Relaxed structures from a DFT study of an adlayer of Cp on Ru(10-15)

They can include metastable forms and reference structures, such as a clean host or a free molecule. Learned potentials proposed many of the starting structures, and made any amorphous part.

A slab (C35H35Ru100), relaxed in rev-vdW-DF2 with the first 50 atoms held:
170
Lattice="14.2115 0 0 -6.4626 11.9131 0 0 0 25" pbc="T T F"
Ru 7.378 0.919 6
Ru 6.086 3.301 6
Ru 4.793 5.684 6
Ru 3.501 8.067 6
Ru 2.208 10.449 6
Ru 0.273 0.148 6.134
Ru -1.02 2.53 6.134
Ru -2.312 4.913 6.134
Ru -3.605 7.296 6.134
Ru -4.897 9.678 6.134
Ru 4.793 1.058 6.803
Ru 3.501 3.441 6.803
Ru 2.208 5.824 6.803
Ru 0.916 8.206 6.803
Ru -0.377 10.589 6.803
Ru 11.899 0.287 6.937
Ru 10.607 2.67 6.937
Ru 9.314 5.053 6.937
Ru 8.022 7.435 6.937
Ru 6.729 9.818 6.937
Ru 2.208 1.198 7.607
Ru 0.916 3.581 7.607
Ru -0.377 5.963 7.607
Ru -1.669 8.346 7.607
Ru -2.962 10.729 7.607
Ru 9.314 0.427 7.741
Ru 8.022 2.81 7.741
Ru 6.729 5.192 7.741
Ru 5.437 7.575 7.741
Ru 4.144 9.957 7.741
Ru -0.377 1.338 8.411
Ru -1.669 3.72 8.411
Ru -2.962 6.103 8.411
Ru -4.254 8.485 8.411
Ru -5.547 10.868 8.411
Ru 6.729 0.567 8.544
Ru 5.437 2.949 8.544
Ru 4.144 5.332 8.544
Ru 2.852 7.714 8.544
Ru 1.559 10.097 8.544
Ru 11.25 1.477 9.214
Ru 9.957 3.86 9.214
Ru 8.665 6.242 9.214
Ru 7.372 8.625 9.214
Ru 6.08 11.008 9.214
Ru 4.144 0.706 9.348
Ru 2.852 3.089 9.348
Ru 1.559 5.471 9.348
Ru 0.267 7.854 9.348
Ru -1.026 10.237 9.348
Ru 8.67 1.628 9.997
Ru 7.4 3.999 10.041
Ru 6.087 6.384 10.011
Ru 4.791 8.761 9.998
Ru 3.488 11.139 10.008
Ru 1.571 0.855 10.129
Ru 0.271 3.236 10.138
Ru -1.026 5.621 10.126
Ru -2.31 7.994 10.128
Ru -3.592 10.377 10.133
Ru 6.056 1.76 10.773
Ru 4.8 4.142 10.781
Ru 3.493 6.519 10.787
Ru 2.19 8.903 10.773
Ru 0.893 11.265 10.777
Ru 13.174 0.987 10.918
Ru 11.865 3.351 10.949
Ru 9.32 8.132 10.921
Ru 8.009 10.5 10.946
Ru 10.59 5.722 10.984
Ru 3.473 1.89 11.625
Ru 2.191 4.259 11.635
Ru 0.906 6.653 11.587
Ru -0.402 9.034 11.64
Ru -1.697 11.406 11.6
Ru 10.598 1.085 11.658
Ru 7.996 5.898 11.725
Ru 6.719 8.259 11.696
Ru 5.429 10.647 11.692
Ru 9.256 3.472 11.851
Ru -2.963 9.178 12.312
Ru -4.286 11.524 12.317
Ru 7.964 1.249 12.429
Ru 0.842 2.042 12.397
Ru -0.382 4.445 12.357
Ru -1.686 6.82 12.391
Ru 6.638 3.617 12.483
Ru 5.4 6.006 12.461
Ru 4.118 8.379 12.48
Ru 2.75 10.777 12.503
Ru 8.716 9.307 13.137
Ru 7.455 11.716 13.106
Ru 12.554 2.151 13.155
Ru 11.248 4.544 13.206
Ru 2.843 6.117 13.247
Ru 9.944 6.985 13.154
Ru 5.387 1.395 13.284
Ru 4.098 3.822 13.271
Ru 0.214 10.978 13.316
Ru 1.623 8.555 13.353
C 8.862 2.665 13.95
H 5.514 10.621 14.131
H 8.547 1.553 14.155
H 10.889 1.86 14.251
C 10.317 2.828 14.258
C 0.264 5.144 14.349
C 4.558 10.099 14.259
C -1.084 5.715 14.357
C -0.97 7.158 14.476
C 0.749 1.996 14.636
C 4.457 8.701 14.592
C 3.318 10.777 14.595
C 1.203 6.235 14.654
C 0.895 0.548 14.837
H 0.504 4.202 14.82
C 0.428 7.484 14.797
H 1.58 2.656 14.905
C 8.173 3.538 14.909
H -1.915 5.193 14.882
H 7.907 6.222 14.926
H -1.77 7.746 14.906
H 5.295 8.069 14.872
H -2.958 10.763 14.877
H 1.872 0.093 14.985
C -0.652 2.312 15.047
H 7.091 3.62 15.011
C 8.541 7.101 14.957
C 8.033 8.472 15.024
H 3.317 11.807 14.96
C 3.12 8.502 15.138
C -2.052 11.326 15.089
H 5.083 3.394 15.188
H 5.925 5.92 15.234
H 6.991 8.726 15.204
C 2.43 9.741 15.151
C 4.483 0.82 15.257
C 12.911 1.071 15.344
C 10.418 3.784 15.326
C -0.763 10.738 15.288
C 7.391 11.902 15.28
C 5.871 1.165 15.429
H 3.625 1.467 15.424
C 4.422 4.247 15.434
H 1.956 5.986 15.433
C 9.926 7.116 15.36
C 9.151 9.313 15.365
C 0.172 11.829 15.427
C -3.918 8.478 15.512
H -0.928 3.234 15.56
H -0.605 9.695 15.552
C 9.09 4.17 15.711
C 5.039 5.531 15.738
H 10.513 6.279 15.721
H 0.568 8.062 15.721
H 11.937 0.974 15.825
H 2.882 7.67 15.794
H -2.944 8.837 15.839
H -5.098 10.312 15.78
H 7.23 10.951 15.784
H 1.624 9.937 15.851
H 1.152 11.777 15.895
H 6.234 2.047 15.954
H 11.275 3.861 15.999
C 3.391 4.056 16.433
H 8.849 4.851 16.525
H 2.77 3.171 16.555
C 4.389 6.085 16.826
C 3.363 5.175 17.25
H 4.623 7.038 17.299
H 2.695 5.327 18.099

A slab (C35H35Ru100), relaxed in rev-vdW-DF2 with the first 50 atoms held:
170
Lattice="14.2115 0 0 -6.4626 11.9131 0 0 0 25" pbc="T T F"
Ru 7.378 0.919 6
Ru 6.086 3.301 6
Ru 4.793 5.684 6
Ru 3.501 8.067 6
Ru 2.208 10.449 6
Ru 0.273 0.148 6.134
Ru -1.02 2.53 6.134
Ru -2.312 4.913 6.134
Ru -3.605 7.296 6.134
Ru -4.897 9.678 6.134
Ru 4.793 1.058 6.803
Ru 3.501 3.441 6.803
Ru 2.208 5.824 6.803
Ru 0.916 8.206 6.803
Ru -0.377 10.589 6.803
Ru 11.899 0.287 6.937
Ru 10.607 2.67 6.937
Ru 9.314 5.053 6.937
Ru 8.022 7.435 6.937
Ru 6.729 9.818 6.937
Ru 2.208 1.198 7.607
Ru 0.916 3.581 7.607
Ru -0.377 5.963 7.607
Ru -1.669 8.346 7.607
Ru -2.962 10.729 7.607
Ru 9.314 0.427 7.741
Ru 8.022 2.81 7.741
Ru 6.729 5.192 7.741
Ru 5.437 7.575 7.741
Ru 4.144 9.957 7.741
Ru -0.377 1.338 8.411
Ru -1.669 3.72 8.411
Ru -2.962 6.103 8.411
Ru -4.254 8.485 8.411
Ru -5.547 10.868 8.411
Ru 6.729 0.567 8.544
Ru 5.437 2.949 8.544
Ru 4.144 5.332 8.544
Ru 2.852 7.714 8.544
Ru 1.559 10.097 8.544
Ru 11.25 1.477 9.214
Ru 9.957 3.86 9.214
Ru 8.665 6.242 9.214
Ru 7.372 8.625 9.214
Ru 6.08 11.008 9.214
Ru 4.144 0.706 9.348
Ru 2.852 3.089 9.348
Ru 1.559 5.471 9.348
Ru 0.267 7.854 9.348
Ru -1.026 10.237 9.348
Ru 8.661 1.623 10.006
Ru 7.4 3.991 10.04
Ru 6.079 6.379 10.011
Ru 4.786 8.757 9.988
Ru 3.486 11.144 10.006
Ru 1.571 0.858 10.132
Ru 0.273 3.24 10.14
Ru -1.018 5.625 10.134
Ru -2.308 7.997 10.129
Ru -3.599 10.378 10.13
Ru 6.054 1.761 10.781
Ru 4.806 4.142 10.781
Ru 3.496 6.513 10.778
Ru 2.198 8.912 10.773
Ru 0.888 11.271 10.78
Ru 13.176 0.994 10.925
Ru 9.317 8.133 10.917
Ru 8.005 10.493 10.949
Ru 11.878 3.355 10.951
Ru 10.595 5.723 10.975
Ru 3.487 1.879 11.644
Ru 2.2 4.253 11.628
Ru 0.907 6.675 11.585
Ru -1.715 11.413 11.594
Ru 10.603 1.089 11.653
Ru 7.994 5.89 11.718
Ru 6.717 8.251 11.69
Ru -0.409 9.047 11.651
Ru 5.41 10.64 11.68
Ru 9.266 3.471 11.845
Ru -2.985 9.184 12.309
Ru -4.295 11.517 12.319
Ru 7.947 1.253 12.448
Ru 0.854 2.035 12.396
Ru -0.353 4.479 12.382
Ru -1.698 6.83 12.385
Ru 6.654 3.64 12.49
Ru 5.391 6.014 12.459
Ru 4.124 8.383 12.528
Ru 2.773 10.779 12.526
Ru 9.93 6.972 13.138
Ru 8.684 9.283 13.15
Ru 7.437 11.727 13.105
Ru 12.589 2.183 13.168
Ru 11.252 4.555 13.187
Ru 2.851 6.113 13.243
Ru 5.37 1.387 13.312
Ru 4.114 3.824 13.268
Ru 1.583 8.55 13.315
Ru 0.184 10.949 13.312
C 8.839 2.623 13.983
H 8.615 1.478 14.146
H 10.908 1.929 14.195
C 10.295 2.872 14.228
C 4.913 9.733 14.223
H 6.001 9.767 14.213
C 4.115 10.952 14.312
H 11.031 0.021 14.365
C 0.43 5.286 14.374
C -0.98 5.697 14.351
C -1.041 7.149 14.465
C 0.807 1.958 14.63
C 1.23 6.495 14.703
C 4.118 8.649 14.716
H 0.781 4.361 14.818
H 8 5.987 14.847
C 0.304 7.636 14.792
H -1.952 9.898 14.822
C 2.847 10.605 14.838
C 0.797 0.499 14.867
H 1.694 2.542 14.889
H -1.744 5.091 14.876
C 8.548 6.924 14.888
C 7.89 8.228 14.938
C -1.396 10.824 14.93
C 4.445 0.242 14.96
H 3.374 0.414 14.964
C -0.548 2.424 15.039
C 8.147 3.403 15.009
H -1.893 7.612 14.954
H 6.812 8.322 15.044
H 5.223 3.61 15.087
C 2.779 9.16 15.071
H -4.766 11.839 15.077
H 7.077 3.352 15.203
H 4.524 7.756 15.176
C 13.693 0.089 15.285
C 10.388 3.793 15.33
H 2.209 11.328 15.323
C 12.884 1.279 15.371
C 4.426 4.303 15.42
H 5.678 6.163 15.414
C 9.9 7.096 15.36
C 8.863 9.183 15.399
C 5.399 1.15 15.543
H -0.729 3.394 15.497
H 1.995 6.374 15.495
C -0.098 10.941 15.529
C -4.122 8.488 15.58
H 10.567 6.319 15.722
H 0.357 8.291 15.666
C 6.587 0.406 15.798
C 9.064 4.078 15.787
C 4.818 5.636 15.829
H 8.671 10.154 15.839
H 6.96 11.076 15.791
H 11.935 1.315 15.908
H 0.507 10.135 15.928
H 11.27 3.912 15.962
H 2.297 8.775 15.977
H -3.21 8.949 15.957
H 5.167 2.08 16.053
H 7.49 0.835 16.237
C 3.399 3.879 16.346
H 2.936 2.896 16.383
H 8.82 4.711 16.639
C 4.024 6.016 16.9
C 3.137 4.933 17.209
H 4.073 6.964 17.436
H 2.401 4.93 18.012

A slab (C35H35Ru100), relaxed in rev-vdW-DF2 with the first 50 atoms held:
170
Lattice="14.2115 0 0 -6.4626 11.9131 0 0 0 25" pbc="T T F"
Ru 7.378 0.919 6
Ru 6.086 3.301 6
Ru 4.793 5.684 6
Ru 3.501 8.067 6
Ru 2.208 10.449 6
Ru 0.273 0.148 6.134
Ru -1.02 2.53 6.134
Ru -2.312 4.913 6.134
Ru -3.605 7.296 6.134
Ru -4.897 9.678 6.134
Ru 4.793 1.058 6.803
Ru 3.501 3.441 6.803
Ru 2.208 5.824 6.803
Ru 0.916 8.206 6.803
Ru -0.377 10.589 6.803
Ru 11.899 0.287 6.937
Ru 10.607 2.67 6.937
Ru 9.314 5.053 6.937
Ru 8.022 7.435 6.937
Ru 6.729 9.818 6.937
Ru 2.208 1.198 7.607
Ru 0.916 3.581 7.607
Ru -0.377 5.963 7.607
Ru -1.669 8.346 7.607
Ru -2.962 10.729 7.607
Ru 9.314 0.427 7.741
Ru 8.022 2.81 7.741
Ru 6.729 5.192 7.741
Ru 5.437 7.575 7.741
Ru 4.144 9.957 7.741
Ru -0.377 1.338 8.411
Ru -1.669 3.72 8.411
Ru -2.962 6.103 8.411
Ru -4.254 8.485 8.411
Ru -5.547 10.868 8.411
Ru 6.729 0.567 8.544
Ru 5.437 2.949 8.544
Ru 4.144 5.332 8.544
Ru 2.852 7.714 8.544
Ru 1.559 10.097 8.544
Ru 11.25 1.477 9.214
Ru 9.957 3.86 9.214
Ru 8.665 6.242 9.214
Ru 7.372 8.625 9.214
Ru 6.08 11.008 9.214
Ru 4.144 0.706 9.348
Ru 2.852 3.089 9.348
Ru 1.559 5.471 9.348
Ru 0.267 7.854 9.348
Ru -1.026 10.237 9.348
Ru 8.66 1.623 10.006
Ru 7.399 3.991 10.04
Ru 6.078 6.379 10.011
Ru 4.785 8.757 9.989
Ru 3.486 11.144 10.005
Ru 1.571 0.858 10.132
Ru 0.273 3.24 10.141
Ru -1.019 5.625 10.133
Ru -2.309 7.997 10.128
Ru -3.6 10.378 10.129
Ru 6.053 1.761 10.782
Ru 4.805 4.142 10.783
Ru 3.496 6.513 10.779
Ru 2.197 8.912 10.774
Ru 0.888 11.271 10.779
Ru 13.176 0.995 10.926
Ru 9.316 8.133 10.915
Ru 8.004 10.494 10.95
Ru 11.878 3.355 10.95
Ru 10.594 5.724 10.974
Ru 3.486 1.879 11.644
Ru 2.2 4.253 11.628
Ru 0.906 6.674 11.585
Ru -0.409 9.046 11.649
Ru -1.716 11.412 11.593
Ru 10.602 1.089 11.653
Ru 7.993 5.89 11.718
Ru 6.717 8.251 11.69
Ru 5.41 10.64 11.68
Ru 9.266 3.471 11.843
Ru -2.987 9.184 12.308
Ru -4.296 11.517 12.319
Ru 7.944 1.254 12.448
Ru 0.853 2.035 12.399
Ru -0.354 4.479 12.382
Ru -1.7 6.831 12.384
Ru 6.655 3.64 12.492
Ru 5.39 6.014 12.461
Ru 4.122 8.384 12.529
Ru 2.772 10.78 12.526
Ru 9.927 6.972 13.135
Ru 7.434 11.728 13.106
Ru 12.588 2.185 13.167
Ru 11.248 4.556 13.185
Ru 2.849 6.113 13.243
Ru 8.679 9.283 13.15
Ru 5.363 1.379 13.313
Ru 4.113 3.823 13.271
Ru 1.58 8.552 13.315
Ru 0.186 10.947 13.309
C 8.82 2.623 13.988
H 8.6 1.476 14.15
H 10.891 1.937 14.184
C 10.275 2.877 14.225
C 4.908 9.725 14.229
H 5.995 9.75 14.223
C -0.982 5.698 14.35
C 4.119 10.951 14.311
H 11.044 0.017 14.36
C 0.43 5.292 14.374
C -1.047 7.151 14.466
C 0.798 1.953 14.636
C 1.226 6.503 14.703
C 4.1 8.649 14.722
H 0.783 4.368 14.817
H 8.022 5.959 14.842
C 0.297 7.642 14.791
H -1.917 9.851 14.816
C 2.847 10.619 14.834
C 4.425 0.194 14.937
H 3.35 0.337 14.918
C 0.773 0.495 14.88
H 1.69 2.529 14.894
H -1.745 5.091 14.874
C 8.551 6.907 14.879
C 7.866 8.196 14.922
C -1.385 10.792 14.918
C -0.553 2.433 15.038
C 8.129 3.398 15.019
H -1.901 7.609 14.957
H 6.786 8.268 15.007
H 5.208 3.598 15.101
C 2.765 9.174 15.072
H -4.798 11.828 15.107
H 7.062 3.341 15.219
H 4.494 7.752 15.184
C 13.662 0.1 15.287
C 10.371 3.795 15.33
H 2.215 11.35 15.316
C 12.864 1.298 15.368
C 4.414 4.299 15.426
H 5.678 6.152 15.425
C 9.899 7.109 15.355
C 8.812 9.173 15.395
C 5.345 1.127 15.537
H -0.727 3.407 15.493
H 1.99 6.384 15.497
C -0.095 10.945 15.529
C -4.157 8.507 15.576
H 10.578 6.347 15.725
H 0.348 8.299 15.664
C 6.551 0.415 15.802
C 9.05 4.074 15.793
C 4.815 5.629 15.838
H 8.593 10.136 15.838
H 6.914 11.09 15.79
H 11.915 1.345 15.903
H 0.527 10.155 15.934
H 5.078 2.047 16.048
H 11.257 3.918 15.956
H 2.279 8.797 15.978
H -3.256 8.99 15.953
H 7.438 0.865 16.249
C 3.379 3.883 16.348
H 2.908 2.903 16.383
H 8.809 4.704 16.649
C 4.018 6.015 16.905
C 3.122 4.937 17.21
H 4.072 6.962 17.442
H 2.382 4.941 18.01

A slab (C40H40Ru100), relaxed in rev-vdW-DF2 with the first 50 atoms held:
180
Lattice="14.2115 0 0 -6.4626 11.9131 0 0 0 25" pbc="T T F"
Ru 7.378 0.919 6
Ru 6.086 3.301 6
Ru 4.793 5.684 6
Ru 3.501 8.067 6
Ru 2.208 10.449 6
Ru 0.273 0.148 6.134
Ru -1.02 2.53 6.134
Ru -2.312 4.913 6.134
Ru -3.605 7.296 6.134
Ru -4.897 9.678 6.134
Ru 4.793 1.058 6.803
Ru 3.501 3.441 6.803
Ru 2.208 5.824 6.803
Ru 0.916 8.206 6.803
Ru -0.377 10.589 6.803
Ru 11.899 0.287 6.937
Ru 10.607 2.67 6.937
Ru 9.314 5.053 6.937
Ru 8.022 7.435 6.937
Ru 6.729 9.818 6.937
Ru 2.208 1.198 7.607
Ru 0.916 3.581 7.607
Ru -0.377 5.963 7.607
Ru -1.669 8.346 7.607
Ru -2.962 10.729 7.607
Ru 9.314 0.427 7.741
Ru 8.022 2.81 7.741
Ru 6.729 5.192 7.741
Ru 5.437 7.575 7.741
Ru 4.144 9.957 7.741
Ru -0.377 1.338 8.411
Ru -1.669 3.72 8.411
Ru -2.962 6.103 8.411
Ru -4.254 8.485 8.411
Ru -5.547 10.868 8.411
Ru 6.729 0.567 8.544
Ru 5.437 2.949 8.544
Ru 4.144 5.332 8.544
Ru 2.852 7.714 8.544
Ru 1.559 10.097 8.544
Ru 11.25 1.477 9.214
Ru 9.957 3.86 9.214
Ru 8.665 6.242 9.214
Ru 7.372 8.625 9.214
Ru 6.08 11.008 9.214
Ru 4.144 0.706 9.348
Ru 2.852 3.089 9.348
Ru 1.559 5.471 9.348
Ru 0.267 7.854 9.348
Ru -1.026 10.237 9.348
Ru 8.665 1.609 10.031
Ru 7.371 3.998 10.03
Ru 6.071 6.385 10.005
Ru 4.773 8.765 10.015
Ru 3.493 11.154 9.995
Ru 1.557 0.859 10.125
Ru 0.272 3.239 10.117
Ru -1.019 5.615 10.134
Ru -2.317 7.995 10.114
Ru -3.608 10.384 10.104
Ru 6.079 1.747 10.799
Ru 4.772 4.113 10.777
Ru 3.469 6.514 10.775
Ru 2.193 8.876 10.794
Ru 0.896 11.271 10.781
Ru 13.158 0.988 10.914
Ru 11.867 3.362 10.929
Ru 10.578 5.748 10.938
Ru 8.019 10.507 10.934
Ru 9.299 8.134 10.956
Ru 3.458 1.882 11.607
Ru 2.204 4.274 11.61
Ru 0.904 6.632 11.648
Ru -0.392 9.019 11.606
Ru -1.71 11.414 11.641
Ru 9.281 3.512 11.725
Ru 6.684 8.299 11.739
Ru 5.423 10.654 11.691
Ru 10.553 1.105 11.784
Ru 7.979 5.88 11.76
Ru -2.976 9.157 12.346
Ru -4.268 11.584 12.293
Ru 0.827 2.01 12.379
Ru -0.481 4.402 12.398
Ru -1.726 6.819 12.355
Ru 6.655 3.587 12.475
Ru 5.306 5.901 12.534
Ru 4.102 8.311 12.503
Ru 2.831 10.694 12.52
Ru 7.936 1.172 12.56
Ru 11.18 4.59 13.136
Ru 9.965 6.909 13.143
Ru 7.422 11.689 13.074
Ru 12.502 2.169 13.194
Ru 8.807 9.468 13.172
Ru 5.405 1.408 13.338
Ru 4.142 3.706 13.328
Ru 2.779 6.184 13.323
Ru 1.567 8.515 13.296
Ru 0.234 10.913 13.287
C 7.778 6.67 13.762
C 7.206 8.038 13.793
C 10.571 1.02 13.943
H 1.849 4.282 14.244
C 5.787 7.949 14.172
C 4.109 11.475 14.19
C 9.204 1.486 14.293
C 0.9 3.743 14.265
C 6.728 5.782 14.259
C -1.343 7.695 14.313
C -2.122 8.964 14.325
H 5.038 10.928 14.359
C 0.831 2.324 14.549
H 8.678 6.535 14.467
H 7.72 8.73 14.538
H 11.36 1.563 14.569
H 9.024 2.505 14.626
C -0.347 4.381 14.578
C 5.574 6.57 14.586
C 8.438 0.353 14.739
H 6.98 4.829 14.721
C 0.043 8.035 14.688
H 5.342 8.79 14.716
C -1.199 10.049 14.704
C 2.838 11.076 14.695
H 0.497 0.186 14.879
H 1.695 1.765 14.893
H -0.372 5.41 14.931
H -3.03 8.954 14.932
H -1.749 6.909 14.959
C 0.09 9.463 15.018
C -0.512 2.094 15.09
C -1.219 3.32 15.096
H -3.942 10.64 15.155
C 8.07 11.05 15.162
C 4.029 1.45 15.33
C 6.05 2.53 15.338
H -2.351 5.269 15.309
H 0.579 7.314 15.309
H 2.679 10.197 15.316
H -1.615 10.877 15.271
H 3.283 0.665 15.436
C 3.75 2.877 15.371
C 5.008 3.558 15.371
C 10.776 5.284 15.377
H 3.369 5.508 15.428
H 4.862 6.325 15.359
C -4.933 10.282 15.427
H 7.645 0.451 15.474
C 5.43 1.254 15.507
H 7.106 2.729 15.515
C 2.641 6.27 15.731
H 3.805 8.224 15.735
H 13.435 1.283 15.767
H 2.83 3.294 15.775
H 12.175 3.477 15.789
H 5.177 4.524 15.84
C 10.149 6.527 15.786
H -3.581 7.497 15.755
H 0.741 9.841 15.81
H 5.892 0.357 15.904
H 10.252 3.174 15.965
C 10.011 4.232 15.984
C 2.989 7.63 16.131
C 7.095 10.649 16.128
H 6.077 11.029 16.212
C 9.002 9.456 16.544
C 1.599 5.855 16.632
C 9.029 6.204 16.578
C 8.935 4.799 16.67
H 1.158 4.862 16.679
C 7.664 9.658 16.936
H 8.342 6.914 17.034
H -4.492 8.827 17.064
H 8.169 4.252 17.22
C 2.161 8.006 17.178
C 1.305 6.908 17.493
H 2.165 8.972 17.683
H 7.155 9.138 17.749
H 0.56 6.891 18.287

A slab (C40H40Ru100), relaxed in rev-vdW-DF2 with the first 50 atoms held:
180
Lattice="14.2115 0 0 -6.4626 11.9131 0 0 0 25" pbc="T T F"
Ru 7.378 0.919 6
Ru 6.086 3.301 6
Ru 4.793 5.684 6
Ru 3.501 8.067 6
Ru 2.208 10.449 6
Ru 0.273 0.148 6.134
Ru -1.02 2.53 6.134
Ru -2.312 4.913 6.134
Ru -3.605 7.296 6.134
Ru -4.897 9.678 6.134
Ru 4.793 1.058 6.803
Ru 3.501 3.441 6.803
Ru 2.208 5.824 6.803
Ru 0.916 8.206 6.803
Ru -0.377 10.589 6.803
Ru 11.899 0.287 6.937
Ru 10.607 2.67 6.937
Ru 9.314 5.053 6.937
Ru 8.022 7.435 6.937
Ru 6.729 9.818 6.937
Ru 2.208 1.198 7.607
Ru 0.916 3.581 7.607
Ru -0.377 5.963 7.607
Ru -1.669 8.346 7.607
Ru -2.962 10.729 7.607
Ru 9.314 0.427 7.741
Ru 8.022 2.81 7.741
Ru 6.729 5.192 7.741
Ru 5.437 7.575 7.741
Ru 4.144 9.957 7.741
Ru -0.377 1.338 8.411
Ru -1.669 3.72 8.411
Ru -2.962 6.103 8.411
Ru -4.254 8.485 8.411
Ru -5.547 10.868 8.411
Ru 6.729 0.567 8.544
Ru 5.437 2.949 8.544
Ru 4.144 5.332 8.544
Ru 2.852 7.714 8.544
Ru 1.559 10.097 8.544
Ru 11.25 1.477 9.214
Ru 9.957 3.86 9.214
Ru 8.665 6.242 9.214
Ru 7.372 8.625 9.214
Ru 6.08 11.008 9.214
Ru 4.144 0.706 9.348
Ru 2.852 3.089 9.348
Ru 1.559 5.471 9.348
Ru 0.267 7.854 9.348
Ru -1.026 10.237 9.348
Ru 8.659 1.608 10.028
Ru 7.371 3.997 9.997
Ru 6.073 6.378 10.014
Ru 4.785 8.767 10.004
Ru 3.498 11.144 10.023
Ru 1.56 0.849 10.127
Ru 0.272 3.233 10.128
Ru -1.023 5.617 10.116
Ru -2.305 8.002 10.123
Ru -3.609 10.386 10.131
Ru 6.075 1.736 10.774
Ru 4.777 4.138 10.761
Ru 3.493 6.502 10.794
Ru 2.199 8.9 10.761
Ru 0.917 11.286 10.789
Ru 13.132 0.981 10.93
Ru 10.598 5.746 10.947
Ru 9.306 8.126 10.943
Ru 7.99 10.5 10.936
Ru 11.87 3.355 10.954
Ru 3.496 1.873 11.594
Ru 2.188 4.256 11.606
Ru 0.907 6.649 11.585
Ru -0.399 9.046 11.639
Ru -1.7 11.424 11.614
Ru 10.594 1.139 11.728
Ru 6.72 8.251 11.701
Ru 9.281 3.476 11.758
Ru 7.993 5.892 11.756
Ru 5.366 10.613 11.8
Ru 0.827 2.018 12.339
Ru -2.992 9.19 12.308
Ru -0.377 4.422 12.355
Ru -1.673 6.826 12.382
Ru -4.299 11.531 12.428
Ru 7.898 1.198 12.506
Ru 6.583 3.551 12.53
Ru 5.374 5.961 12.479
Ru 4.077 8.304 12.535
Ru 2.759 10.726 12.563
Ru 11.326 4.598 13.145
Ru 8.68 9.276 13.114
Ru 7.331 11.686 13.137
Ru 12.465 2.214 13.211
Ru 10.051 7.062 13.168
Ru 5.436 1.327 13.329
Ru 4.067 3.805 13.261
Ru 2.808 6.057 13.297
Ru 1.525 8.516 13.255
Ru 0.203 10.908 13.31
C 9.227 4.156 13.804
C 8.563 5.489 13.78
C 5.414 10.498 13.96
C 2.641 0.867 14.249
C 8.177 3.198 14.178
C 7.17 5.303 14.179
C 5.282 9.046 14.239
C 1.779 2.041 14.258
C -1.115 5.691 14.347
C 4.093 11.089 14.281
H 3.709 0.969 14.41
C 0.227 5.095 14.378
H 2.143 3.05 14.455
H 10.112 4.021 14.539
H 9.012 6.249 14.501
C -0.982 7.138 14.494
H 6.149 8.434 14.482
H 10.46 0.216 14.565
H 8.404 2.211 14.589
C 7.002 3.929 14.582
H 6.613 6.133 14.618
H 6.262 10.975 14.558
C 0.496 1.595 14.707
C 1.178 6.179 14.708
C 3.949 8.777 14.695
C 3.21 10.046 14.712
C -4.547 11.651 14.712
C 0.428 7.441 14.771
H 0.399 4.143 14.876
H -1.936 5.146 14.899
H -1.754 7.75 14.95
C 0.544 0.176 15.02
H -3.29 9.007 15.119
H -1.976 11.049 15.103
H -0.213 2.271 15.163
H 4.595 3.578 15.23
H -4.073 10.806 15.202
C -1.032 11.582 15.203
H 3.678 7.939 15.335
C -4.126 8.327 15.286
H 6.317 3.602 15.354
C 8.696 8.756 15.413
H 8.347 9.789 15.409
H 2.374 10.206 15.379
H 12.321 1.178 15.497
H 5.093 6.261 15.541
C 5.537 1.076 15.593
C 11.818 2.152 15.572
C 3.875 4.351 15.58
H 1.86 5.982 15.551
H 0.638 8.096 15.632
C 0.196 10.924 15.564
H 9.697 1.381 15.707
H 0.226 9.87 15.832
H 7.755 11.702 15.892
H 4.677 1.636 15.969
C 10.427 2.128 15.995
C 4.289 5.685 15.982
C 10.21 7.107 16.027
C 7.482 0.007 16.232
H -3.083 6.546 16.182
C 8.04 7.79 16.231
C 6.82 1.206 16.256
C 12.415 3.23 16.368
H -0.747 3.513 16.41
C 2.887 3.939 16.544
H 6.999 7.84 16.55
H 2.412 2.962 16.597
C 8.957 6.804 16.607
H 7.193 2.12 16.716
H 1.999 11.739 16.672
C 10.194 3.15 16.891
C 11.432 3.838 17.12
C 3.545 6.064 17.093
H 8.74 5.924 17.211
H 9.239 3.383 17.363
C 2.677 4.984 17.437
H 3.611 7.018 17.615
H 11.578 4.679 17.797
H 1.98 4.972 18.275
